Relaxed structures: Co(0001) on ZrC(001) (rock salt structure)

The metal film is strained to fit the substrate, and the learned potential PET-MAD placed it. DFT then relaxed the substrate's upper half and the film's two nearest planes, with the rest of the film rigid.

The substrate's slab alone (28 C and 28 Zr atoms), relaxed in r2SCAN+rVV10:
56
Lattice="3.3255 6.651 0 -9.9766 3.3255 0 0 0 26.137" pbc="T T F"
C -6.651 3.325 5.5
C -3.325 3.325 5.5
C 0 3.325 5.5
C -6.651 6.65 5.5
C -3.325 6.65 5.5
C 0 6.65 5.5
C 3.326 6.65 5.5
Zr -4.988 1.663 5.564
Zr -1.663 1.663 5.564
Zr -8.314 4.988 5.564
Zr -4.988 4.988 5.564
Zr -1.663 4.988 5.564
Zr 1.663 4.988 5.564
Zr -4.988 8.314 5.564
Zr 0 0 7.835
C -4.988 1.663 7.835
C -1.663 1.663 7.835
Zr -6.651 3.325 7.835
Zr -3.325 3.325 7.835
Zr 0 3.326 7.835
C -8.314 4.988 7.835
C -4.988 4.988 7.835
C -1.663 4.988 7.835
C 1.663 4.988 7.835
Zr -6.651 6.651 7.835
Zr -3.325 6.651 7.835
Zr 0 6.651 7.835
C -4.988 8.314 7.835
C 0 0 10.192
Zr -4.988 1.663 10.164
Zr -1.663 1.663 10.164
C -6.651 3.325 10.192
C -3.325 3.325 10.192
C 0 3.326 10.192
Zr -8.314 4.988 10.164
Zr -4.988 4.988 10.164
Zr -1.663 4.988 10.164
Zr 1.663 4.988 10.164
C -6.651 6.651 10.192
C -3.325 6.651 10.192
C 0 6.651 10.192
Zr -4.988 8.314 10.164
Zr 0 0 12.446
Zr -6.651 3.326 12.446
Zr -3.325 3.326 12.446
Zr 0 3.326 12.446
Zr -6.651 6.651 12.446
Zr -3.325 6.651 12.446
Zr 0 6.651 12.446
C -4.988 1.663 12.506
C -1.663 1.663 12.506
C -8.314 4.989 12.506
C -4.988 4.989 12.506
C -1.663 4.989 12.506
C 1.663 4.989 12.506
C -4.988 8.314 12.506

The strained film alone (60 Co atoms), relaxed in r2SCAN+rVV10:
60
Lattice="3.3255 6.651 0 -9.9766 3.3255 0 0 0 26.137" pbc="T T F"
Co -2.797 1.595 14.802
Co -0.358 1.817 14.802
Co -9.005 3.147 14.802
Co -6.566 3.369 14.802
Co -4.127 3.59 14.802
Co -1.689 3.812 14.802
Co 0.75 4.034 14.802
Co -7.896 5.364 14.802
Co -5.457 5.586 14.802
Co -3.019 5.807 14.802
Co -0.58 6.029 14.802
Co 1.859 6.251 14.802
Co -6.788 7.581 14.802
Co -4.349 7.803 14.802
Co -1.91 8.024 14.802
Co -0.315 0.406 16.739
Co -4.084 2.18 16.739
Co -1.646 2.401 16.739
Co 0.793 2.623 16.739
Co -7.853 3.953 16.739
Co -5.415 4.175 16.739
Co -2.976 4.397 16.739
Co -0.537 4.618 16.739
Co 1.902 4.84 16.739
Co -6.745 6.17 16.739
Co -4.306 6.392 16.739
Co -1.867 6.614 16.739
Co 0.571 6.835 16.739
Co -5.636 8.387 16.739
Co -3.198 8.609 16.739
Co -2.799 1.594 18.794
Co -0.361 1.816 18.794
Co -9.007 3.146 18.794
Co -6.568 3.368 18.794
Co -4.13 3.59 18.794
Co -1.691 3.811 18.794
Co 0.748 4.033 18.794
Co -7.899 5.363 18.794
Co -5.46 5.585 18.794
Co -3.021 5.807 18.794
Co -0.582 6.028 18.794
Co 1.856 6.25 18.794
Co -6.79 7.58 18.794
Co -4.351 7.802 18.794
Co -1.913 8.024 18.794
Co -0.287 0.412 20.798
Co -4.056 2.186 20.798
Co -1.617 2.407 20.798
Co 0.822 2.629 20.798
Co -7.825 3.959 20.798
Co -5.386 4.181 20.798
Co -2.947 4.403 20.798
Co -0.508 4.624 20.798
Co 1.93 4.846 20.798
Co -6.716 6.176 20.798
Co -4.277 6.398 20.798
Co -1.839 6.62 20.798
Co 0.6 6.841 20.798
Co -5.607 8.393 20.798
Co -3.169 8.615 20.798
